Relaxed surfaces of Rh2Sb4CdCu2Mg3 (Pm)

Miller indices refer to the conventional cell with roughly a = 17.5 Å, b = 4.4 Å, c = 6.2 Å, beta = 90.0°. A slab's termination, or an adsorbate's site, needn't be the most stable one. Unless it was free, the lattice is the bulk crystal's, which may come from another functional.

A (100) slab with H added as an adsorbate (Cd4Cu8HMg12Rh8Sb16), relaxed in r2SCAN+rVV10 with the first 36 atoms held:
49
Lattice="4.3693 6.2289 0 -4.3693 6.2289 0 0 0 29.6751" pbc="T T F"
Sb 0 4.732 5.892
Sb 0 10.961 5.892
Cd 0 1.725 6.018
Cd 0 7.954 6.018
Cu -2.185 3.305 6.056
Cu 2.185 3.305 6.056
Rh 0 6.222 8.129
Rh 0 12.451 8.129
Mg -2.185 4.716 8.18
Mg 2.185 4.716 8.18
Sb -2.185 7.776 8.189
Sb 2.185 7.776 8.189
Mg 0 1.553 10.339
Cu -2.185 3.127 10.336
Cu 2.185 3.127 10.336
Sb 0 4.684 10.327
Mg 0 7.782 10.339
Sb 0 10.913 10.327
Rh 0 0.007 12.502
Mg -2.185 4.701 12.503
Mg 2.185 4.701 12.503
Rh 0 6.236 12.502
Sb -2.185 7.79 12.496
Sb 2.185 7.79 12.496
Mg 0 1.559 14.668
Cu -2.185 3.12 14.668
Cu 2.185 3.12 14.668
Sb 0 4.671 14.669
Mg 0 7.788 14.668
Sb 0 10.9 14.669
Rh 0 0.008 16.839
Mg -2.185 4.697 16.828
Mg 2.185 4.697 16.828
Rh 0 6.237 16.839
Sb -2.185 7.785 16.84
Sb 2.185 7.785 16.84
Mg -0.011 1.561 19.035
Cu -2.193 3.13 19.009
Sb 0.008 4.669 18.978
Mg 0 7.75 19.047
Cu -2.172 9.329 19.046
Sb 0 10.912 19.01
Rh 4.324 6.239 21.086
Rh 0.051 6.101 21.192
Sb -2.175 7.647 21.205
Sb 2.143 7.751 21.188
Cd -2.249 4.507 21.425
Cd 2.216 4.448 21.453
H -0.25 4.673 21.977

A (100) slab with H added as an adsorbate (Cd4Cu8HMg12Rh8Sb16), relaxed in r2SCAN+rVV10 with the first 36 atoms held:
49
Lattice="4.3693 6.2289 0 -4.3693 6.2289 0 0 0 29.6751" pbc="T T F"
Sb 0 4.732 5.892
Sb 0 10.961 5.892
Cd 0 1.725 6.018
Cd 0 7.954 6.018
Cu -2.185 3.305 6.056
Cu 2.185 3.305 6.056
Rh 0 6.222 8.129
Rh 0 12.451 8.129
Mg -2.185 4.716 8.18
Mg 2.185 4.716 8.18
Sb -2.185 7.776 8.189
Sb 2.185 7.776 8.189
Mg 0 1.553 10.339
Cu -2.185 3.127 10.336
Cu 2.185 3.127 10.336
Sb 0 4.684 10.327
Mg 0 7.782 10.339
Sb 0 10.913 10.327
Rh 0 0.007 12.502
Mg -2.185 4.701 12.503
Mg 2.185 4.701 12.503
Rh 0 6.236 12.502
Sb -2.185 7.79 12.496
Sb 2.185 7.79 12.496
Mg 0 1.559 14.668
Cu -2.185 3.12 14.668
Cu 2.185 3.12 14.668
Sb 0 4.671 14.669
Mg 0 7.788 14.668
Sb 0 10.9 14.669
Rh 0 0.008 16.839
Mg -2.185 4.697 16.828
Mg 2.185 4.697 16.828
Rh 0 6.237 16.839
Sb -2.185 7.785 16.84
Sb 2.185 7.785 16.84
Mg 0 1.564 19.007
Sb 0 4.665 19.02
Mg 0 7.776 19.041
Cu -2.172 9.349 19.022
Cu 2.171 9.35 19.022
Sb 0 10.921 19.019
Rh -0.002 0.034 21.098
Rh -0.001 6.357 21.211
Sb -2.22 7.768 21.23
Sb 2.218 7.768 21.229
Cd -2.144 4.563 21.393
Cd 2.142 4.562 21.394
H -0.001 7.079 22.609
